Relaxed point defects in Sr5Ti2N6 (P-1)

Each is one defect in a periodic cell, named by the atoms that it adds and removes. Nearby atoms may have rearranged, and its site needn't be the most stable one. Unless it was free, the lattice is the bulk crystal's, which may come from another functional.

Sr in place of one N atom (N35Sr31Ti12, charge +1, atomic moments summing to 0.8 μB), loosely relaxed in r2SCAN:
78
Lattice="-1.2989 -5.3908 -8.3777 -8.2837 -3.4024 8.3747 -8.9993 8.7797 -0.0056" pbc="T T T"
N -8.22 0.095 -7.179
N -9.241 3.364 -6.705
N -3.812 -3.921 -6.445
N -6.561 -2.583 -6.251
Ti -7.298 -0.77 -5.809
N -5.796 0.451 -5.409
Sr -9.78 1.45 -5.04
Sr -2.031 -3.774 -4.645
N -8.75 -1.105 -4.498
N -6.112 -5.146 -4.33
N -2.574 -0.93 -4.239
Sr -5.177 -2.651 -3.898
N -7.838 4.505 -3.943
Sr -11.363 -1.55 -3.71
Sr -12.975 1.97 -3.379
Sr -6.9 2.242 -3.377
Sr -4.813 0.244 -3.125
N -10.543 2.899 -2.896
Ti -8.153 -1.296 -2.617
Ti -9.12 4.149 -2.467
Ti -6.679 -4.938 -2.433
N -7.215 -3.018 -2.399
Ti -1.99 -1.3 -2.417
N -9.97 5.878 -2.039
N -8.198 -5.942 -1.885
N -7.061 0.095 -1.897
N -13.25 0.051 -1.713
N -9.768 -1.418 -1.635
N -5.267 -5.478 -1.315
N -1.327 0.045 -1.275
Sr -9.662 1.158 -1.098
N -8.11 3.336 -1.142
Sr -12.084 4.583 -1.115
Sr -6.034 4.846 -1.134
N -11.651 -5.224 -0.994
Sr -9.426 -3.896 -0.964
Sr -15.737 1.103 -0.915
Sr -3.343 1.459 -0.645
Sr -5.66 -1.903 -0.546
Sr -11.875 -1.809 -0.427
Sr -8.485 7.113 -0.265
Sr -6.656 1.645 0.149
Sr -12.795 1.661 0.246
Sr -9.895 -6.938 0.4
N -4.927 -0.083 0.969
Sr -6.243 -4.826 1.082
Sr -2.559 -1.214 1.077
N -13.117 5.466 1.072
Sr -15.056 -1.264 1.164
Sr -8.791 -1.26 1.16
N -11.307 -0.029 1.341
Sr -8.971 3.955 1.257
N -10.378 -3.21 1.36
Sr -12.411 -4.74 1.55
N -8.659 1.39 1.544
N -14.844 1.423 1.59
N -11.334 2.941 2.125
N -8.485 -5.768 2.325
Ti -4.355 1.05 2.299
Ti -10.359 1.252 2.352
Ti -16.489 1.318 2.514
Ti -12.178 4.695 2.488
Ti -9.411 -4.015 2.745
N -10.726 5.899 2.901
Sr -5.677 -1.994 3.028
Sr -11.615 -1.627 3.141
N -8.1 -2.762 3.301
Sr -13.302 1.734 3.649
Sr -7.286 1.596 3.688
N -13.526 4.439 3.936
N -10.209 0.644 4.225
Sr -16.152 3.8 4.694
Sr -8.869 -1.506 5.34
N -12.752 -0.667 5.621
Ti -11.318 0.67 5.858
Ti -13.062 4.147 5.853
N -12.127 2.449 6.026
N -14.682 3.983 6.841

Sr in place of one N atom (N35Sr31Ti12, charge +3), relaxed in r2SCAN:
78
Lattice="-1.2989 -5.3908 -8.3777 -8.2837 -3.4024 8.3747 -8.9993 8.7797 -0.0056" pbc="T T T"
N -8.23 0.095 -7.169
N -9.269 3.35 -6.722
N -3.793 -3.886 -6.447
N -6.555 -2.578 -6.25
Ti -5.623 -4.308 -6.054
Ti -7.296 -0.77 -5.815
N -5.764 0.414 -5.417
Sr -9.778 1.458 -5.028
Sr -2.035 -3.723 -4.659
N -8.687 -1.137 -4.455
N -5.987 -5.039 -4.261
N -7.928 4.484 -3.953
Sr -5.373 -2.562 -3.877
Sr -11.357 -1.547 -3.703
Sr -6.919 2.242 -3.356
Sr -12.952 1.938 -3.341
Sr -4.774 0.281 -3.136
N -10.616 2.919 -2.869
Ti -8.157 -1.296 -2.561
Ti -9.176 4.146 -2.466
Ti -6.662 -4.935 -2.399
Ti -1.999 -1.282 -2.387
N -7.246 -3.039 -2.259
N -10.033 5.894 -2.067
N -8.194 -5.999 -2.029
N -6.997 0.055 -1.856
N -13.286 0.036 -1.697
N -9.776 -1.394 -1.614
N -5.269 -5.454 -1.252
N -1.382 0.031 -1.233
Sr -9.513 -3.955 -1.075
Sr -9.72 1.186 -1.075
N -8.151 3.335 -1.149
Sr -6.042 4.832 -1.135
N -11.679 -5.265 -1.008
Sr -12.089 4.572 -0.985
Sr -15.763 1.087 -0.912
Sr -3.385 1.474 -0.639
Sr -5.611 -1.888 -0.493
Sr -11.895 -1.811 -0.437
Sr -8.493 7.088 -0.262
Sr -6.655 1.651 0.166
Sr -12.824 1.622 0.254
Sr -9.915 -6.95 0.365
Sr -8.819 -1.205 1.027
N -4.937 -0.101 1.05
N -13.138 5.516 1.12
Sr -6.229 -4.839 1.165
Sr -15.056 -1.276 1.156
Sr -2.517 -1.176 1.156
N -10.344 -3.237 1.274
N -11.262 -0.037 1.316
Sr -8.97 3.952 1.27
Sr -12.415 -4.736 1.5
N -14.854 1.404 1.61
N -8.653 1.397 1.555
N -11.348 2.946 2.081
N -8.491 -5.782 2.272
Ti -10.356 1.256 2.346
Ti -16.515 1.295 2.496
Ti -12.178 4.693 2.508
Ti -9.335 -3.999 2.636
N -10.723 5.888 2.932
N -7.921 -2.766 3.001
Sr -5.568 -1.945 3.14
Sr -11.609 -1.637 3.1
Sr -7.299 1.552 3.694
Sr -13.294 1.709 3.656
N -13.529 4.4 3.934
N -10.625 -4.152 4.17
N -10.194 0.635 4.218
Sr -16.143 3.777 4.664
Sr -8.866 -1.589 5.216
N -12.775 -0.651 5.601
Ti -11.324 0.655 5.843
Ti -13.077 4.127 5.854
N -12.126 2.437 6.029
N -14.713 3.961 6.822

Sr in place of one N atom (N35Sr31Ti12, charge +5), relaxed in r2SCAN:
78
Lattice="-1.2989 -5.3908 -8.3777 -8.2837 -3.4024 8.3747 -8.9993 8.7797 -0.0056" pbc="T T T"
N -8.347 -0.014 -7.242
N -3.823 -3.848 -6.861
N -9.457 3.323 -6.235
N -6.445 -2.471 -6.071
Ti -5.428 -4.101 -5.905
Ti -7.32 -0.755 -5.805
N -5.925 0.511 -5.399
Sr -9.754 1.112 -5.164
Sr -2.358 -3.617 -4.85
N -8.642 -1.047 -4.369
N -2.485 -1.014 -4.319
Sr -13.875 1.247 -4.137
N -4.802 -4.741 -4.048
Sr -5.086 -1.537 -3.688
Sr -11.341 -1.601 -3.609
Sr -6.68 1.905 -3.3
N -7.627 -5.938 -2.978
Ti -8.982 4.297 -2.722
Ti -6.203 -4.688 -2.618
Ti -8.135 -1.302 -2.491
Sr -12.249 2.788 -2.455
Ti -1.975 -1.269 -2.442
N -7.058 -2.956 -2.311
N -10.139 5.686 -2.148
N -13.12 0.274 -1.972
N -7.181 0.094 -1.616
N -9.752 -1.522 -1.542
N -3.584 -1.36 -1.463
N -8.386 3.192 -1.397
Sr -6.081 4.842 -1.289
Sr -9.386 -4.007 -1.16
N -14.153 3.407 -1.152
Sr -3.436 1.241 -1.054
Sr -15.771 1.288 -1.117
Sr -9.485 1.002 -0.899
Sr -12.282 5.127 -0.664
Sr -5.755 -1.603 -0.371
Sr -11.827 -1.789 -0.268
Sr -8.482 7.134 -0.267
Sr -9.994 -7.045 0.319
Sr -6.573 1.788 0.342
Sr -12.917 1.427 0.377
Sr -9.147 3.914 1.05
Sr -12.544 -4.769 1.074
N -10.417 -3.414 1.146
Sr -9.011 -1.301 1.135
Sr -6.302 -4.828 1.201
Sr -15.153 -1.295 1.207
Sr -2.685 -1.085 1.176
N -4.389 -3.126 1.469
N -5.114 0.058 1.465
N -15.026 1.33 1.549
N -8.699 1.379 1.542
N -11.361 -0.149 1.626
N -11.452 2.883 1.788
N -8.524 -5.824 2.216
Ti -10.389 1.273 2.401
Ti -12.23 4.516 2.469
Ti -9.467 -4.122 2.58
Ti -16.551 1.342 2.627
N -10.734 5.706 2.792
N -8.115 -2.829 2.97
Sr -6.074 -1.589 3.012
Sr -11.872 -1.935 3.378
Sr -13.347 1.565 3.721
Sr -7.28 1.717 3.723
N -13.3 4.184 4.101
N -10.059 1.114 4.319
N -15.842 1.398 4.555
Sr -16.078 4.041 4.721
Sr -8.798 -1.438 5.125
N -12.709 -0.476 5.552
Ti -11.216 0.717 5.874
Ti -12.948 4.103 6.022
N -12.052 2.441 6.429
N -9.123 -3.393 6.758
N -14.606 4.12 6.942
N -10.13 -0.125 7.136

Sr in place of one N atom (N35Sr31Ti12, charge -1, atomic moments summing to 0.6 μB), loosely relaxed in r2SCAN:
78
Lattice="-1.2989 -5.3908 -8.3777 -8.2837 -3.4024 8.3747 -8.9993 8.7797 -0.0056" pbc="T T T"
N -8.28 0.056 -7.31
N -3.945 -4.005 -7.011
N -9.571 3.495 -6.584
N -6.513 -2.497 -6.193
Ti -5.535 -4.196 -6.025
Ti -7.379 -0.737 -5.856
N -5.983 0.472 -5.425
Sr -9.787 1.412 -5.023
Sr -2.408 -4.209 -4.842
N -8.759 -0.987 -4.45
N -2.166 -1.79 -4.257
N -4.924 -4.52 -4.177
Sr -4.978 -1.664 -3.816
Sr -11.311 -1.596 -3.711
Sr -12.909 1.842 -3.34
Sr -6.774 1.979 -3.337
N -7.696 -5.842 -3.158
N -10.599 2.852 -2.893
Ti -6.233 -4.685 -2.743
Ti -8.12 -1.261 -2.599
N -7.058 -2.898 -2.528
Ti -9.16 4.097 -2.442
Ti -1.908 -1.569 -2.32
N -7.097 0.081 -1.74
Sr -9.245 -4.037 -1.607
N -9.711 -1.54 -1.574
N -3.619 -1.514 -1.55
N -13.181 0.054 -1.602
N -9.927 5.676 -1.551
Sr -3.494 1.15 -1.473
Sr -6.168 4.85 -1.358
N -5.311 -5.504 -1.295
N -11.467 -5.377 -1.151
N -8.115 3.179 -1.231
Sr -12.266 4.702 -1.161
Sr -9.622 1.116 -1.071
Sr -15.897 1.331 -1.128
Sr -5.806 -1.774 -0.432
Sr -11.797 -1.798 -0.343
Sr -8.427 7.158 -0.152
Sr -10.209 -7.373 0.078
Sr -6.594 1.686 0.209
Sr -12.782 1.645 0.272
Sr -6.059 -4.919 1.02
Sr -15.002 -1.314 1.025
Sr -2.814 -1.266 0.996
Sr -9.103 4.033 1.012
Sr -12.659 -4.839 1.084
N -13.204 5.424 1.133
Sr -8.971 -1.321 1.222
N -11.264 0.03 1.412
N -8.683 1.478 1.495
Sr -9.097 -4.923 1.576
N -5.318 -0.159 1.57
N -14.842 1.32 1.579
N -10.872 -3.15 1.765
N -11.352 2.989 2.138
Ti -10.325 1.341 2.389
Ti -12.178 4.727 2.533
Ti -16.393 1.008 2.63
N -10.766 5.978 2.863
N -8.21 -2.987 3.188
Sr -5.779 -2.005 3.239
Sr -12.272 -1.386 3.199
Ti -10.088 -3.43 3.464
Sr -7.149 1.634 3.52
Sr -13.417 1.847 3.732
N -13.419 4.51 4.062
N -9.992 1.057 4.339
N -16.094 1.246 4.543
Sr -16.312 3.911 4.837
Sr -8.78 -1.298 5.146
N -12.811 -0.311 5.555
Ti -11.248 0.789 5.864
Ti -13.024 4.2 5.972
N -12.069 2.511 6.244
N -9.158 -3.461 6.55
N -14.682 4.092 6.885

Sr in place of one N atom (N35Sr31Ti12, charge -3), relaxed in r2SCAN:
78
Lattice="-1.2989 -5.3908 -8.3777 -8.2837 -3.4024 8.3747 -8.9993 8.7797 -0.0056" pbc="T T T"
N -8.267 0.048 -7.341
N -3.949 -3.966 -6.976
N -9.579 3.462 -6.532
N -6.522 -2.492 -6.202
Ti -5.53 -4.177 -6.004
Ti -7.378 -0.733 -5.875
N -5.994 0.484 -5.426
Sr -9.795 1.412 -5.001
Sr -2.393 -4.188 -4.834
N -8.783 -0.991 -4.503
N -4.871 -4.451 -4.163
N -2.152 -1.811 -4.171
Sr -4.953 -1.643 -3.797
Sr -11.325 -1.607 -3.725
Sr -12.928 1.845 -3.358
N -7.644 -5.838 -3.271
Sr -6.775 1.99 -3.349
N -10.6 2.848 -2.885
Ti -6.217 -4.681 -2.783
Ti -8.13 -1.251 -2.652
N -7.058 -2.882 -2.589
Ti -9.159 4.09 -2.428
Ti -1.899 -1.575 -2.253
N -7.11 0.094 -1.782
Sr -9.179 -4.021 -1.579
N -9.724 -1.509 -1.644
N -13.115 0.026 -1.636
N -3.616 -1.523 -1.51
Sr -3.49 1.165 -1.477
N -9.909 5.654 -1.496
N -14.268 3.226 -1.374
Sr -6.172 4.854 -1.367
Sr -15.933 1.36 -1.218
N -8.105 3.166 -1.232
Sr -12.266 4.692 -1.171
Sr -9.625 1.086 -1.049
Sr -11.758 -1.83 -0.36
Sr -5.858 -1.783 -0.448
Sr -8.418 7.181 -0.121
Sr -10.184 -7.352 0.147
Sr -12.797 1.614 0.244
Sr -6.588 1.664 0.202
Sr -6.045 -4.992 0.942
Sr -14.985 -1.315 1.004
Sr -2.834 -1.245 0.998
Sr -9.099 4.04 1.001
Sr -12.649 -4.839 1.088
N -13.198 5.419 1.116
Sr -8.978 -1.377 1.36
N -11.265 0.026 1.367
N -5.274 -0.151 1.548
N -8.678 1.492 1.485
Sr -9.03 -4.86 1.61
N -14.812 1.231 1.6
N -10.907 -3.149 1.82
N -11.363 2.986 2.109
Ti -10.336 1.336 2.355
Ti -12.177 4.729 2.509
Ti -16.392 0.999 2.631
N -10.755 5.971 2.85
Sr -5.829 -2.06 3.149
Sr -12.276 -1.365 3.198
N -8.305 -2.939 3.364
Ti -10.147 -3.445 3.543
Sr -7.163 1.632 3.518
Sr -13.434 1.871 3.724
N -13.4 4.529 4.058
N -10.047 1.04 4.296
N -16.104 1.254 4.556
Sr -16.342 3.92 4.869
Sr -8.757 -1.281 5.238
N -12.844 -0.301 5.556
Ti -11.269 0.788 5.848
Ti -13.013 4.21 5.967
N -12.084 2.513 6.223
N -9.148 -3.472 6.634
N -14.674 4.097 6.887
N -10.206 0.037 7.219

Sr in place of one N atom (N35Sr31Ti12, charge +2, atomic moments summing to 0.4 μB), loosely relaxed in r2SCAN:
78
Lattice="-1.2989 -5.3908 -8.3777 -8.2837 -3.4024 8.3747 -8.9993 8.7797 -0.0056" pbc="T T T"
N -8.229 0.09 -7.168
N -9.233 3.347 -6.711
N -3.802 -3.913 -6.459
N -6.554 -2.58 -6.256
Ti -5.637 -4.318 -6.051
Ti -7.295 -0.776 -5.81
N -5.769 0.424 -5.434
Sr -9.783 1.455 -5.036
Sr -2.047 -3.734 -4.629
N -8.706 -1.135 -4.46
N -6.066 -5.074 -4.279
Sr -5.313 -2.599 -3.853
N -7.883 4.508 -3.94
Sr -11.362 -1.546 -3.711
Sr -12.96 1.97 -3.351
Sr -6.931 2.249 -3.356
Sr -4.8 0.284 -3.143
N -10.576 2.911 -2.877
Ti -8.165 -1.305 -2.564
Ti -9.15 4.16 -2.457
Ti -6.686 -4.948 -2.398
Ti -2.013 -1.275 -2.38
N -7.252 -3.043 -2.252
N -8.218 -5.993 -1.975
N -9.997 5.889 -2.035
N -7.03 0.065 -1.857
N -13.272 0.047 -1.705
N -9.787 -1.397 -1.616
N -5.297 -5.492 -1.261
N -1.297 0.032 -1.25
Sr -9.527 -3.951 -1.067
Sr -9.701 1.189 -1.087
N -8.125 3.334 -1.145
Sr -12.102 4.58 -1.091
Sr -6.034 4.836 -1.13
N -11.685 -5.269 -1.005
Sr -15.761 1.086 -0.903
Sr -3.352 1.433 -0.65
Sr -5.597 -1.885 -0.506
Sr -11.9 -1.803 -0.435
Sr -8.49 7.096 -0.265
Sr -6.652 1.652 0.167
Sr -12.813 1.653 0.254
Sr -9.902 -6.952 0.379
Sr -8.81 -1.207 1.025
N -4.955 -0.105 1.049
Sr -6.246 -4.838 1.137
Sr -2.533 -1.193 1.124
N -13.145 5.49 1.097
Sr -15.062 -1.273 1.166
N -10.351 -3.231 1.277
N -11.267 -0.035 1.316
Sr -8.978 3.952 1.254
Sr -12.414 -4.755 1.503
N -14.848 1.422 1.611
N -8.655 1.395 1.553
N -11.342 2.934 2.121
N -8.489 -5.771 2.293
Ti -10.355 1.248 2.355
Ti -16.505 1.309 2.514
Ti -12.181 4.689 2.495
Ti -9.345 -3.986 2.651
N -10.73 5.892 2.917
N -7.935 -2.747 3.01
Sr -5.572 -1.955 3.106
Sr -11.609 -1.642 3.107
Sr -7.291 1.56 3.69
Sr -13.302 1.721 3.663
N -13.524 4.411 3.934
N -10.643 -4.096 4.177
N -10.196 0.619 4.224
Sr -16.161 3.784 4.689
Sr -8.863 -1.597 5.233
N -12.786 -0.646 5.603
Ti -11.327 0.651 5.847
Ti -13.068 4.135 5.853
N -12.119 2.441 6.03
N -14.695 3.961 6.829

Sr in place of one N atom (N35Sr31Ti12, charge +4, atomic moments summing to 0.4 μB), relaxed in r2SCAN:
78
Lattice="-1.2989 -5.3908 -8.3777 -8.2837 -3.4024 8.3747 -8.9993 8.7797 -0.0056" pbc="T T T"
N -8.219 0.099 -7.165
N -9.3 3.354 -6.719
N -3.788 -3.87 -6.444
N -6.554 -2.58 -6.238
Ti -5.616 -4.31 -6.069
Ti -7.294 -0.767 -5.807
N -5.758 0.411 -5.4
Sr -9.769 1.449 -5.023
Sr -2.028 -3.755 -4.669
N -8.683 -1.13 -4.451
N -5.979 -5.038 -4.276
Sr -5.355 -2.559 -3.914
N -7.961 4.493 -3.95
Sr -11.349 -1.549 -3.697
Sr -6.93 2.262 -3.353
Sr -12.949 1.939 -3.337
Sr -4.787 0.305 -3.144
N -10.613 2.904 -2.856
Ti -8.14 -1.294 -2.561
Ti -9.194 4.143 -2.459
Ti -6.643 -4.927 -2.408
Ti -2.035 -1.295 -2.361
N -7.214 -3.032 -2.268
N -8.181 -5.989 -2.047
N -10.11 5.882 -2.035
N -6.969 0.053 -1.857
N -13.282 0.026 -1.711
N -9.756 -1.401 -1.606
N -5.251 -5.443 -1.25
N -1.412 0.024 -1.236
Sr -9.492 -3.954 -1.066
Sr -9.712 1.176 -1.07
N -8.159 3.347 -1.146
Sr -6.041 4.837 -1.138
N -11.671 -5.246 -1.021
Sr -15.763 1.088 -0.924
Sr -12.044 4.473 -0.904
Sr -3.384 1.513 -0.64
Sr -5.637 -1.896 -0.474
Sr -11.892 -1.828 -0.452
Sr -8.488 7.081 -0.253
Sr -12.842 1.576 0.248
Sr -6.657 1.657 0.166
Sr -9.914 -6.934 0.362
Sr -8.843 -1.204 1.043
N -4.897 -0.088 1
N -13.118 5.55 1.105
Sr -6.214 -4.851 1.182
Sr -15.054 -1.278 1.156
Sr -2.483 -1.16 1.199
N -10.351 -3.246 1.293
N -11.259 -0.041 1.31
Sr -8.955 3.954 1.286
Sr -12.419 -4.727 1.491
N -14.866 1.39 1.611
N -8.654 1.394 1.551
N -11.36 2.958 2.021
N -8.496 -5.78 2.268
Ti -10.36 1.268 2.329
Ti -16.529 1.292 2.493
Ti -12.173 4.701 2.499
Ti -9.348 -4.011 2.649
N -10.714 5.879 2.944
N -7.936 -2.775 3.017
Sr -11.613 -1.623 3.099
Sr -5.569 -1.946 3.158
Sr -13.288 1.715 3.643
Sr -7.305 1.557 3.699
N -13.534 4.399 3.914
N -10.662 -4.203 4.2
N -10.2 0.651 4.204
Sr -16.13 3.782 4.647
Sr -8.87 -1.566 5.22
N -12.774 -0.646 5.589
Ti -11.324 0.668 5.831
Ti -13.083 4.128 5.842
N -12.134 2.44 6.018
N -14.723 3.966 6.811

Sr in place of one N atom (N35Sr31Ti12, charge -2, atomic moments summing to 0.3 μB), loosely relaxed in r2SCAN:
78
Lattice="-1.2989 -5.3908 -8.3777 -8.2837 -3.4024 8.3747 -8.9993 8.7797 -0.0056" pbc="T T T"
N -8.263 0.054 -7.336
N -3.944 -3.992 -6.999
N -9.575 3.494 -6.559
N -6.513 -2.495 -6.206
Ti -5.532 -4.187 -6.018
Ti -7.373 -0.735 -5.876
N -5.986 0.48 -5.429
Sr -9.784 1.415 -5.009
Sr -2.4 -4.198 -4.835
N -8.777 -0.99 -4.502
N -4.898 -4.488 -4.172
N -2.153 -1.807 -4.191
Sr -4.963 -1.653 -3.802
Sr -11.319 -1.608 -3.731
Sr -12.928 1.844 -3.359
Sr -6.773 1.988 -3.348
N -7.677 -5.843 -3.198
N -10.604 2.854 -2.889
Ti -6.225 -4.683 -2.765
Ti -8.127 -1.253 -2.652
N -7.06 -2.886 -2.588
Ti -9.161 4.093 -2.431
Ti -1.901 -1.576 -2.268
N -7.11 0.09 -1.779
Sr -9.191 -4.006 -1.579
N -9.722 -1.527 -1.642
N -13.159 0.045 -1.625
N -3.617 -1.525 -1.523
Sr -3.496 1.154 -1.475
N -9.909 5.662 -1.507
Sr -6.172 4.854 -1.367
N -14.29 3.257 -1.334
N -11.478 -5.359 -1.159
Sr -15.905 1.344 -1.162
N -8.109 3.169 -1.234
Sr -12.262 4.697 -1.164
Sr -9.617 1.09 -1.059
Sr -11.771 -1.816 -0.36
Sr -5.849 -1.782 -0.45
Sr -8.418 7.176 -0.126
Sr -10.204 -7.342 0.117
Sr -6.587 1.671 0.198
Sr -12.791 1.632 0.251
Sr -6.018 -4.946 0.992
Sr -14.981 -1.319 1.007
Sr -2.825 -1.256 0.998
Sr -9.093 4.035 1.005
Sr -12.655 -4.837 1.078
N -13.182 5.427 1.122
Sr -8.975 -1.382 1.31
N -11.271 0.026 1.371
N -8.675 1.478 1.483
Sr -9.042 -4.883 1.626
N -5.298 -0.153 1.563
N -14.832 1.265 1.584
N -10.897 -3.16 1.811
N -11.354 2.988 2.112
Ti -10.332 1.333 2.356
Ti -12.168 4.731 2.518
Ti -16.385 0.999 2.64
N -10.749 5.973 2.863
Sr -5.807 -2.04 3.195
Sr -12.273 -1.364 3.198
N -8.289 -2.955 3.33
Ti -10.141 -3.439 3.532
Sr -7.154 1.628 3.51
Sr -13.418 1.859 3.72
N -13.414 4.509 4.049
N -10.053 1.026 4.297
N -16.098 1.259 4.556
Sr -16.337 3.92 4.868
Sr -8.779 -1.284 5.203
N -12.834 -0.306 5.566
Ti -11.264 0.787 5.854
Ti -13.024 4.207 5.962
N -12.08 2.515 6.23
N -9.163 -3.462 6.622
N -14.681 4.106 6.882

Sr in place of one Ti atom (N36Sr31Ti11, charge -2), loosely relaxed in r2SCAN:
78
Lattice="-1.2989 -5.3908 -8.3777 -8.2837 -3.4024 8.3747 -8.9993 8.7797 -0.0056" pbc="T T T"
N -8.302 -0.001 -7.265
N -3.906 -4.102 -6.913
N -9.35 3.292 -6.461
N -6.468 -2.474 -6.209
Ti -5.517 -4.163 -5.926
Ti -7.337 -0.729 -5.854
N -5.912 0.528 -5.458
Sr -2.386 -3.927 -4.859
Sr -9.849 1.387 -4.949
N -2.726 -1.228 -4.847
N -8.65 -0.995 -4.393
N -4.965 -4.373 -4.027
Sr -11.352 -1.626 -3.705
Sr -5.112 -1.596 -3.682
Sr -12.931 1.928 -3.307
Sr -6.782 1.93 -3.307
N -7.757 -5.83 -3.122
N -10.641 2.901 -2.908
Ti -6.333 -4.672 -2.615
Sr -1.704 -1.276 -2.572
Ti -8.192 -1.274 -2.497
Ti -9.171 4.115 -2.382
N -7.206 -2.946 -2.234
N -9.843 -1.448 -1.602
N -13.128 0.062 -1.639
N -7.21 0.077 -1.618
N -3.778 -1.258 -1.454
Sr -9.513 -3.993 -1.319
N -8.067 3.114 -1.263
N -9.911 5.485 -1.272
N -5.438 -5.508 -1.186
Sr -16.063 1.2 -1.22
Sr -6.14 4.842 -1.245
Sr -12.373 4.874 -1.197
Sr -9.711 1.175 -1.113
Sr -3.673 1.256 -1.023
Sr -11.895 -1.777 -0.315
Sr -5.802 -1.7 -0.324
Sr -8.416 7.195 -0.14
Sr -10.067 -7.074 0.286
Sr -12.911 1.679 0.307
Sr -6.718 1.715 0.332
Sr -9.21 4.059 0.949
N -10.305 -3.382 0.952
Sr -2.787 -1.321 1.037
Sr -6.333 -4.875 1.115
Sr -8.947 -1.252 1.088
Sr -15.121 -1.211 1.159
N -13.302 5.42 1.201
Sr -12.429 -4.848 1.258
N -8.799 1.441 1.516
N -11.402 -0.139 1.625
N -5.308 -0.091 1.642
N -14.934 1.367 1.65
N -8.549 -5.87 2.029
N -11.458 2.908 2.203
Ti -9.47 -4.182 2.423
Ti -10.413 1.266 2.457
Ti -16.588 1.318 2.588
Ti -12.281 4.665 2.577
N -10.84 5.891 2.944
N -8.079 -2.893 2.973
Sr -11.903 -1.956 3.322
Sr -5.723 -1.934 3.261
Sr -7.24 1.646 3.62
Sr -13.444 1.649 3.727
N -13.535 4.456 4.106
N -9.92 1.038 4.368
N -16.165 1.335 4.539
Sr -16.013 3.996 4.799
Sr -8.73 -1.384 4.992
N -12.744 -0.519 5.385
Ti -11.257 0.668 5.8
Ti -12.962 4.142 5.99
N -12.054 2.42 6.189
N -8.291 -3.09 6.694
N -14.542 3.985 6.975
N -10.305 -0.15 7.175

Sr in place of one Ti atom (N36Sr31Ti11, charge -1, atomic moments summing to 0.7 μB), relaxed in r2SCAN:
78
Lattice="-1.2989 -5.3908 -8.3777 -8.2837 -3.4024 8.3747 -8.9993 8.7797 -0.0056" pbc="T T T"
N -8.339 0.046 -7.258
N -3.913 -4.103 -6.927
N -9.381 3.319 -6.521
N -6.488 -2.463 -6.241
Ti -5.53 -4.157 -5.94
Ti -7.353 -0.718 -5.865
N -5.925 0.53 -5.483
Sr -9.838 1.407 -4.975
Sr -2.409 -3.957 -4.853
N -2.748 -1.26 -4.852
N -8.639 -0.994 -4.393
N -4.999 -4.384 -4.042
Sr -11.343 -1.627 -3.712
Sr -5.131 -1.589 -3.689
Sr -12.928 1.921 -3.298
Sr -6.775 1.932 -3.307
N -7.772 -5.844 -3.065
N -10.643 2.91 -2.908
Ti -6.337 -4.669 -2.605
Sr -1.72 -1.269 -2.597
Ti -8.189 -1.272 -2.493
Ti -9.167 4.119 -2.401
N -7.199 -2.944 -2.219
N -9.841 -1.434 -1.598
N -13.196 0.064 -1.615
N -7.192 0.079 -1.631
N -3.754 -1.239 -1.443
Sr -9.51 -3.978 -1.325
N -8.073 3.128 -1.266
N -9.899 5.514 -1.305
N -5.413 -5.501 -1.194
Sr -15.961 1.204 -1.186
Sr -6.13 4.823 -1.24
Sr -12.359 4.875 -1.201
Sr -9.703 1.179 -1.118
Sr -3.747 1.261 -1.003
Sr -11.888 -1.748 -0.308
Sr -5.794 -1.693 -0.318
Sr -8.389 7.172 -0.156
Sr -10.047 -7.03 0.326
Sr -12.88 1.692 0.319
Sr -6.736 1.709 0.322
N -10.31 -3.392 0.96
Sr -9.225 4.058 0.96
Sr -6.331 -4.869 1.097
Sr -2.789 -1.319 1.072
Sr -15.087 -1.201 1.139
Sr -8.951 -1.249 1.103
N -13.294 5.412 1.199
Sr -12.453 -4.842 1.254
N -8.801 1.447 1.518
N -11.403 -0.133 1.637
N -5.337 -0.082 1.648
N -14.937 1.377 1.616
N -8.537 -5.854 2.052
N -11.447 2.907 2.227
Ti -9.486 -4.181 2.442
Ti -10.406 1.264 2.466
Ti -16.589 1.317 2.562
Ti -12.28 4.664 2.589
N -10.832 5.884 2.956
N -8.134 -2.883 3.056
Sr -11.91 -1.959 3.321
Sr -5.736 -1.925 3.275
Sr -7.228 1.642 3.618
Sr -13.435 1.628 3.711
N -13.54 4.44 4.103
N -9.894 0.998 4.374
N -16.166 1.305 4.506
Sr -15.996 3.946 4.738
Sr -8.737 -1.352 5.056
N -12.74 -0.512 5.381
Ti -11.246 0.65 5.803
Ti -12.975 4.117 5.982
N -12.033 2.409 6.202
N -8.193 -3.111 6.68
N -14.565 3.959 6.953
N -10.282 -0.216 7.153
